Relaxed structures from a DFT study of these cases:
- a 2-atom W cluster on Ti(0001)
- a single W adatom on Ti(0001)
- a 3-atom W cluster on Ti(0001)
- a 4-atom W cluster on Ti(0001)
- a 5-atom W cluster on Ti(0001)
- a 6-atom W cluster on Ti(0001)

They can include metastable forms and reference structures, such as a clean host or a free molecule. Learned potentials proposed many of the starting structures, and made any amorphous part.

A slab (Ti64W6, net moment 10.5 μB), relaxed in PBEsol with the first 32 atoms held:
70
Lattice="11.6044 0 0 5.8022 10.0497 0 0 0 25.1666" pbc="T T F"
Ti 0 0 1.982
Ti 2.901 0 1.982
Ti 5.802 0 1.982
Ti 8.703 0 1.982
Ti 1.45 2.512 1.982
Ti 4.352 2.512 1.982
Ti 7.253 2.512 1.982
Ti 10.154 2.512 1.982
Ti 2.901 5.025 1.982
Ti 5.802 5.025 1.982
Ti 8.703 5.025 1.982
Ti 11.604 5.025 1.982
Ti 4.352 7.537 1.982
Ti 7.253 7.537 1.982
Ti 10.154 7.537 1.982
Ti 13.055 7.537 1.982
Ti 2.901 1.675 4.273
Ti 5.802 1.675 4.273
Ti 8.703 1.675 4.273
Ti 11.604 1.675 4.273
Ti 4.352 4.187 4.273
Ti 7.253 4.187 4.273
Ti 10.154 4.187 4.273
Ti 13.055 4.187 4.273
Ti 5.802 6.7 4.273
Ti 8.703 6.7 4.273
Ti 11.604 6.7 4.273
Ti 14.506 6.7 4.273
Ti 7.253 9.212 4.273
Ti 10.154 9.212 4.273
Ti 13.055 9.212 4.273
Ti 15.956 9.212 4.273
Ti 8.618 4.937 6.482
Ti 11.575 5.018 6.47
Ti 7.171 7.56 6.495
Ti 10.176 7.571 6.503
Ti 13.123 7.566 6.521
Ti 7.132 2.517 6.617
Ti 10.231 2.576 6.565
Ti 2.949 5.014 6.573
Ti 11.451 0.171 6.72
Ti 1.451 2.397 6.744
Ti 4.516 7.645 6.705
Ti 14.46 9.923 6.696
Ti 8.788 10.041 6.667
Ti 4.317 2.534 6.802
Ti 5.783 5.148 6.786
Ti 11.641 9.975 6.826
Ti 8.718 1.708 8.645
Ti 8.64 6.732 8.561
Ti 11.75 6.72 8.613
Ti 14.646 6.726 8.692
Ti 7.173 9.278 8.669
Ti 13.112 4.269 8.765
Ti 10.117 4.438 8.751
Ti 5.845 1.641 8.938
Ti 7.279 4.092 8.914
Ti 2.864 1.579 8.972
Ti 4.304 4.272 8.964
Ti 13.075 9.013 9.043
Ti 15.937 9.287 9.015
Ti 11.444 1.953 9.129
Ti 5.992 6.772 9.139
Ti 10.056 9.079 9.053
W 13.255 6.201 10.643
W 8.106 8.094 10.635
W 9.202 3.084 10.694
W 8.419 5.5 10.845
W 10.529 6.823 10.787
W 11.446 4.474 10.869

A slab (Ti64W6, net moment 11 μB), relaxed in PBEsol with the first 32 atoms held:
70
Lattice="11.6044 0 0 5.8022 10.0497 0 0 0 25.1666" pbc="T T F"
Ti 0 0 1.982
Ti 2.901 0 1.982
Ti 5.802 0 1.982
Ti 8.703 0 1.982
Ti 1.45 2.512 1.982
Ti 4.352 2.512 1.982
Ti 7.253 2.512 1.982
Ti 10.154 2.512 1.982
Ti 2.901 5.025 1.982
Ti 5.802 5.025 1.982
Ti 8.703 5.025 1.982
Ti 11.604 5.025 1.982
Ti 4.352 7.537 1.982
Ti 7.253 7.537 1.982
Ti 10.154 7.537 1.982
Ti 13.055 7.537 1.982
Ti 2.901 1.675 4.273
Ti 5.802 1.675 4.273
Ti 8.703 1.675 4.273
Ti 11.604 1.675 4.273
Ti 4.352 4.187 4.273
Ti 7.253 4.187 4.273
Ti 10.154 4.187 4.273
Ti 13.055 4.187 4.273
Ti 5.802 6.7 4.273
Ti 8.703 6.7 4.273
Ti 11.604 6.7 4.273
Ti 14.506 6.7 4.273
Ti 7.253 9.212 4.273
Ti 10.154 9.212 4.273
Ti 13.055 9.212 4.273
Ti 15.956 9.212 4.273
Ti 10.148 7.543 6.378
Ti 5.864 0.074 6.497
Ti 11.627 4.937 6.497
Ti 7.15 7.571 6.496
Ti 8.779 4.942 6.572
Ti 13.087 7.66 6.577
Ti 8.576 10.031 6.573
Ti 8.664 0.094 6.722
Ti 1.489 2.393 6.729
Ti 4.253 2.464 6.735
Ti 10.232 2.504 6.718
Ti 7.335 2.62 6.734
Ti 5.892 4.976 6.735
Ti 14.503 5.139 6.736
Ti 15.819 7.568 6.726
Ti 17.335 9.997 6.714
Ti 11.544 6.64 8.554
Ti 8.665 6.785 8.554
Ti 10.23 9.206 8.553
Ti 5.881 1.74 8.762
Ti 13.062 4.09 8.761
Ti 5.699 6.748 8.76
Ti 11.622 1.616 8.946
Ti 4.348 4.192 8.909
Ti 10.204 4.232 8.91
Ti 7.248 9.152 8.908
Ti 12.987 9.248 8.919
Ti 15.877 9.232 8.945
Ti 8.743 1.743 8.959
Ti 3.052 1.43 9.132
Ti 7.386 4.457 9.135
Ti 14.203 6.695 9.132
W 5.2 0.303 10.718
W 12.148 5.395 10.715
W 7.282 6.881 10.716
W 9.657 6 10.783
W 11.712 7.89 10.785
W 9.057 8.729 10.779

A slab (Ti64W6, net moment 10.9 μB), relaxed in PBEsol with the first 32 atoms held:
70
Lattice="11.6044 0 0 5.8022 10.0497 0 0 0 25.1666" pbc="T T F"
Ti 0 0 1.982
Ti 2.901 0 1.982
Ti 5.802 0 1.982
Ti 8.703 0 1.982
Ti 1.45 2.512 1.982
Ti 4.352 2.512 1.982
Ti 7.253 2.512 1.982
Ti 10.154 2.512 1.982
Ti 2.901 5.025 1.982
Ti 5.802 5.025 1.982
Ti 8.703 5.025 1.982
Ti 11.604 5.025 1.982
Ti 4.352 7.537 1.982
Ti 7.253 7.537 1.982
Ti 10.154 7.537 1.982
Ti 13.055 7.537 1.982
Ti 2.901 1.675 4.273
Ti 5.802 1.675 4.273
Ti 8.703 1.675 4.273
Ti 11.604 1.675 4.273
Ti 4.352 4.187 4.273
Ti 7.253 4.187 4.273
Ti 10.154 4.187 4.273
Ti 13.055 4.187 4.273
Ti 5.802 6.7 4.273
Ti 8.703 6.7 4.273
Ti 11.604 6.7 4.273
Ti 14.506 6.7 4.273
Ti 7.253 9.212 4.273
Ti 10.154 9.212 4.273
Ti 13.055 9.212 4.273
Ti 15.956 9.212 4.273
Ti 11.519 4.939 6.496
Ti 14.413 5.074 6.503
Ti 13.142 7.602 6.515
Ti 0.114 0.035 6.634
Ti 8.62 0.103 6.576
Ti 1.49 2.413 6.559
Ti 4.34 2.437 6.608
Ti 5.896 5.062 6.574
Ti 4.3 7.395 6.552
Ti 10.068 7.601 6.604
Ti 7.175 7.563 6.74
Ti 8.757 10.007 6.689
Ti 11.614 10.005 6.678
Ti 10.206 2.464 6.789
Ti 7.25 2.607 6.843
Ti 8.724 5.054 6.755
Ti 15.963 9.22 8.53
Ti 12.997 4.077 8.62
Ti 11.619 6.679 8.605
Ti 4.388 4.216 8.656
Ti 2.924 1.673 8.847
Ti 5.77 1.657 8.938
Ti 10.168 4.22 8.903
Ti 8.753 6.771 8.933
Ti 7.273 9.247 8.925
Ti 10.284 9.188 8.915
Ti 13.227 9.159 8.901
Ti 8.757 1.603 8.956
Ti 11.693 1.676 8.992
Ti 7.159 4.384 8.978
Ti 5.655 6.798 8.955
Ti 14.35 6.453 9.101
W 15.253 8.223 10.648
W 2.893 3.949 10.706
W 12.218 5.303 10.743
W 12.355 7.857 10.813
W 4.772 5.544 10.898
W 14.182 6.476 11.926

A slab (Ti64W6, net moment 10.7 μB), relaxed in PBEsol with the first 32 atoms held:
70
Lattice="11.6044 0 0 5.8022 10.0497 0 0 0 25.1666" pbc="T T F"
Ti 0 0 1.982
Ti 2.901 0 1.982
Ti 5.802 0 1.982
Ti 8.703 0 1.982
Ti 1.45 2.512 1.982
Ti 4.352 2.512 1.982
Ti 7.253 2.512 1.982
Ti 10.154 2.512 1.982
Ti 2.901 5.025 1.982
Ti 5.802 5.025 1.982
Ti 8.703 5.025 1.982
Ti 11.604 5.025 1.982
Ti 4.352 7.537 1.982
Ti 7.253 7.537 1.982
Ti 10.154 7.537 1.982
Ti 13.055 7.537 1.982
Ti 2.901 1.675 4.273
Ti 5.802 1.675 4.273
Ti 8.703 1.675 4.273
Ti 11.604 1.675 4.273
Ti 4.352 4.187 4.273
Ti 7.253 4.187 4.273
Ti 10.154 4.187 4.273
Ti 13.055 4.187 4.273
Ti 5.802 6.7 4.273
Ti 8.703 6.7 4.273
Ti 11.604 6.7 4.273
Ti 14.506 6.7 4.273
Ti 7.253 9.212 4.273
Ti 10.154 9.212 4.273
Ti 13.055 9.212 4.273
Ti 15.956 9.212 4.273
Ti 8.755 0.042 6.447
Ti 10.155 2.494 6.449
Ti 11.698 5.086 6.437
Ti 13.187 7.384 6.517
Ti 7.231 2.441 6.573
Ti 12.997 2.561 6.634
Ti 8.703 5.022 6.628
Ti 11.436 10.03 6.591
Ti 5.865 4.921 6.72
Ti 10.151 7.548 6.667
Ti 15.947 7.573 6.721
Ti 17.372 10.03 6.686
Ti 2.789 0.044 6.824
Ti 4.299 2.517 6.767
Ti 3.129 5.063 6.762
Ti 7.308 7.534 6.813
Ti 13.091 9.157 8.426
Ti 10.492 4.21 8.604
Ti 8.848 1.651 8.739
Ti 11.7 6.789 8.679
Ti 13.2 4.313 8.81
W 11.65 1.636 8.862
Ti 5.79 6.594 8.853
Ti 10.123 9.156 8.928
Ti 5.969 1.592 8.965
Ti 2.825 1.759 8.981
Ti 7.454 4.013 8.965
Ti 4.551 4.093 9.049
Ti 8.9 6.543 8.978
Ti 14.51 6.754 9.044
Ti 7.134 9.192 9.015
Ti 15.878 9.214 9.006
W 13.682 9.947 10.623
W 12.245 3.072 10.777
W 9.704 3.253 10.808
Ti 11.463 5.495 10.771
W 10.205 0.821 10.948
W 7.339 2.304 10.938

A slab (Ti64W6, net moment 14.9 μB), relaxed in r2SCAN+rVV10 with the first 32 atoms held:
70
Lattice="11.712 0 0 5.856 10.1429 0 0 0 25.4" pbc="T T F"
Ti 0 0 2
Ti 2.928 0 2
Ti 5.856 0 2
Ti 8.784 0 2
Ti 1.464 2.535 2
Ti 4.392 2.535 2
Ti 7.32 2.535 2
Ti 10.248 2.535 2
Ti 2.928 5.072 2
Ti 5.856 5.072 2
Ti 8.784 5.072 2
Ti 11.712 5.072 2
Ti 4.392 7.607 2
Ti 7.32 7.607 2
Ti 10.248 7.607 2
Ti 13.176 7.607 2
Ti 2.928 1.691 4.313
Ti 5.856 1.691 4.313
Ti 8.784 1.691 4.313
Ti 11.712 1.691 4.313
Ti 4.392 4.226 4.313
Ti 7.32 4.226 4.313
Ti 10.248 4.226 4.313
Ti 13.176 4.226 4.313
Ti 5.856 6.762 4.313
Ti 8.784 6.762 4.313
Ti 11.712 6.762 4.313
Ti 14.64 6.762 4.313
Ti 7.32 9.297 4.313
Ti 10.248 9.297 4.313
Ti 13.176 9.297 4.313
Ti 16.104 9.297 4.313
Ti 8.71 4.997 6.581
Ti 11.687 5.067 6.563
Ti 7.236 7.625 6.587
Ti 10.257 7.649 6.614
Ti 13.246 7.63 6.615
Ti 7.223 2.542 6.707
Ti 10.309 2.592 6.662
Ti 2.967 5.054 6.667
Ti 11.599 0.156 6.834
Ti 1.444 2.455 6.83
Ti 4.537 7.69 6.821
Ti 14.602 10.044 6.816
Ti 8.863 10.124 6.78
Ti 4.366 2.553 6.905
Ti 5.845 5.175 6.876
Ti 11.736 10.052 6.911
Ti 8.732 6.797 8.682
Ti 11.836 6.789 8.719
Ti 8.803 1.757 8.77
Ti 14.734 6.756 8.803
Ti 7.274 9.313 8.797
Ti 13.209 4.324 8.878
Ti 10.219 4.491 8.882
Ti 7.361 4.143 9.025
Ti 2.841 1.624 9.105
Ti 5.915 1.617 9.059
Ti 4.368 4.326 9.1
Ti 11.554 1.946 9.242
Ti 13.196 9.1 9.187
Ti 10.155 9.175 9.216
Ti 16.102 9.356 9.157
Ti 6.049 6.828 9.253
W 9.324 3.116 10.818
W 13.348 6.318 10.789
W 8.177 8.124 10.783
W 10.632 6.863 10.928
W 11.594 4.541 10.997
W 8.525 5.541 10.971

A slab (Ti64W6, net moment 15.6 μB), relaxed in RPBE with the first 32 atoms held:
70
Lattice="11.8676 0 0 5.9338 10.2777 0 0 0 25.7376" pbc="T T F"
Ti 0 0 2.027
Ti 2.967 0 2.027
Ti 5.934 0 2.027
Ti 8.9 0 2.027
Ti 1.483 2.569 2.027
Ti 4.451 2.569 2.027
Ti 7.418 2.569 2.027
Ti 10.384 2.569 2.027
Ti 2.967 5.139 2.027
Ti 5.934 5.139 2.027
Ti 8.9 5.139 2.027
Ti 11.867 5.139 2.027
Ti 4.451 7.708 2.027
Ti 7.418 7.708 2.027
Ti 10.384 7.708 2.027
Ti 13.351 7.708 2.027
Ti 2.967 1.713 4.37
Ti 5.934 1.713 4.37
Ti 8.9 1.713 4.37
Ti 11.867 1.713 4.37
Ti 4.451 4.282 4.37
Ti 7.418 4.282 4.37
Ti 10.384 4.282 4.37
Ti 13.351 4.282 4.37
Ti 5.934 6.852 4.37
Ti 8.9 6.852 4.37
Ti 11.867 6.852 4.37
Ti 14.835 6.852 4.37
Ti 7.418 9.421 4.37
Ti 10.384 9.421 4.37
Ti 13.351 9.421 4.37
Ti 16.318 9.421 4.37
Ti 8.831 5.067 6.644
Ti 11.852 5.128 6.639
Ti 10.447 2.625 6.73
Ti 3.008 5.126 6.746
Ti 7.338 7.728 6.659
Ti 10.402 7.74 6.671
Ti 13.419 7.742 6.686
Ti 7.317 2.57 6.778
Ti 8.976 10.268 6.834
Ti 11.737 0.16 6.882
Ti 1.475 2.482 6.912
Ti 4.426 2.585 6.938
Ti 5.926 5.243 6.941
Ti 4.603 7.795 6.875
Ti 14.793 10.165 6.855
Ti 11.893 10.201 6.987
Ti 8.842 6.882 8.79
Ti 12 6.87 8.835
Ti 8.915 1.745 8.866
Ti 14.944 6.855 8.911
Ti 7.352 9.468 8.89
Ti 13.394 4.382 9.008
Ti 10.349 4.52 8.978
Ti 5.963 1.688 9.125
Ti 7.469 4.188 9.121
Ti 4.414 4.347 9.147
Ti 2.943 1.633 9.157
Ti 13.379 9.223 9.224
Ti 16.306 9.479 9.198
Ti 11.7 1.981 9.313
Ti 6.139 6.924 9.318
Ti 10.272 9.272 9.277
W 9.419 3.158 10.946
W 13.497 6.367 10.923
W 8.288 8.243 10.897
W 11.7 4.592 11.13
W 8.614 5.607 11.097
W 10.74 6.95 11.05

A slab (Ti64W6, net moment 12.3 μB), relaxed in r2SCAN+rVV10 with the first 32 atoms held:
70
Lattice="11.712 0 0 5.856 10.1429 0 0 0 25.4" pbc="T T F"
Ti 0 0 2
Ti 2.928 0 2
Ti 5.856 0 2
Ti 8.784 0 2
Ti 1.464 2.535 2
Ti 4.392 2.535 2
Ti 7.32 2.535 2
Ti 10.248 2.535 2
Ti 2.928 5.072 2
Ti 5.856 5.072 2
Ti 8.784 5.072 2
Ti 11.712 5.072 2
Ti 4.392 7.607 2
Ti 7.32 7.607 2
Ti 10.248 7.607 2
Ti 13.176 7.607 2
Ti 2.928 1.691 4.313
Ti 5.856 1.691 4.313
Ti 8.784 1.691 4.313
Ti 11.712 1.691 4.313
Ti 4.392 4.226 4.313
Ti 7.32 4.226 4.313
Ti 10.248 4.226 4.313
Ti 13.176 4.226 4.313
Ti 5.856 6.762 4.313
Ti 8.784 6.762 4.313
Ti 11.712 6.762 4.313
Ti 14.64 6.762 4.313
Ti 7.32 9.297 4.313
Ti 10.248 9.297 4.313
Ti 13.176 9.297 4.313
Ti 16.104 9.297 4.313
Ti 11.643 4.999 6.593
Ti 14.561 5.133 6.581
Ti 4.348 7.476 6.635
Ti 13.266 7.675 6.618
Ti 0.096 0.028 6.725
Ti 8.709 0.09 6.662
Ti 1.508 2.448 6.682
Ti 4.371 2.474 6.718
Ti 5.948 5.104 6.669
Ti 10.176 7.662 6.715
Ti 7.254 7.623 6.828
Ti 8.834 10.116 6.847
Ti 11.737 10.097 6.804
Ti 10.303 2.5 6.87
Ti 7.317 2.61 6.892
Ti 8.812 5.08 6.853
Ti 16.087 9.275 8.63
Ti 13.155 4.141 8.723
Ti 11.756 6.744 8.724
Ti 4.395 4.274 8.753
Ti 5.704 6.856 9.037
Ti 13.343 9.22 9.033
Ti 8.823 1.633 9.062
Ti 2.958 1.658 9.081
Ti 5.856 1.693 9.072
Ti 11.77 1.695 9.133
Ti 10.271 4.244 9.077
Ti 7.24 4.377 9.105
Ti 8.817 6.794 9.067
Ti 7.32 9.303 9.068
Ti 10.375 9.25 9.071
Ti 14.505 6.531 9.204
W 2.918 4.014 10.836
W 15.447 8.286 10.762
W 12.38 5.367 10.891
W 4.831 5.579 11.026
W 12.539 7.87 10.985
W 14.422 6.549 12.071

A slab (Ti64W6, net moment 14.6 μB), relaxed in RPBE with the first 32 atoms held:
70
Lattice="11.8676 0 0 5.9338 10.2777 0 0 0 25.7376" pbc="T T F"
Ti 0 0 2.027
Ti 2.967 0 2.027
Ti 5.934 0 2.027
Ti 8.9 0 2.027
Ti 1.483 2.569 2.027
Ti 4.451 2.569 2.027
Ti 7.418 2.569 2.027
Ti 10.384 2.569 2.027
Ti 2.967 5.139 2.027
Ti 5.934 5.139 2.027
Ti 8.9 5.139 2.027
Ti 11.867 5.139 2.027
Ti 4.451 7.708 2.027
Ti 7.418 7.708 2.027
Ti 10.384 7.708 2.027
Ti 13.351 7.708 2.027
Ti 2.967 1.713 4.37
Ti 5.934 1.713 4.37
Ti 8.9 1.713 4.37
Ti 11.867 1.713 4.37
Ti 4.451 4.282 4.37
Ti 7.418 4.282 4.37
Ti 10.384 4.282 4.37
Ti 13.351 4.282 4.37
Ti 5.934 6.852 4.37
Ti 8.9 6.852 4.37
Ti 11.867 6.852 4.37
Ti 14.835 6.852 4.37
Ti 7.418 9.421 4.37
Ti 10.384 9.421 4.37
Ti 13.351 9.421 4.37
Ti 16.318 9.421 4.37
Ti 8.818 0.091 6.734
Ti 1.519 2.485 6.724
Ti 11.797 5.065 6.661
Ti 6.018 5.176 6.738
Ti 14.759 5.184 6.664
Ti 4.402 7.577 6.705
Ti 13.434 7.761 6.68
Ti 0.108 0.039 6.788
Ti 4.437 2.506 6.772
Ti 10.31 7.764 6.772
Ti 11.881 10.227 6.841
Ti 10.428 2.531 6.938
Ti 8.92 5.164 6.915
Ti 7.344 7.732 6.901
Ti 8.952 10.24 6.869
Ti 7.413 2.656 6.989
Ti 16.315 9.427 8.737
Ti 13.305 4.191 8.848
Ti 11.89 6.833 8.842
Ti 4.482 4.318 8.889
Ti 8.947 1.638 9.138
Ti 2.984 1.73 9.051
Ti 5.897 1.691 9.122
Ti 10.412 4.318 9.107
Ti 8.941 6.92 9.131
Ti 13.525 9.344 9.124
Ti 10.511 9.389 9.117
Ti 7.424 9.456 9.124
Ti 11.953 1.72 9.173
Ti 7.326 4.471 9.167
Ti 5.772 6.944 9.164
Ti 14.685 6.615 9.334
W 15.603 8.395 10.909
W 2.961 4.079 10.978
W 12.531 5.446 11.018
W 12.667 8.019 11.098
W 4.869 5.674 11.167
W 14.527 6.645 12.217
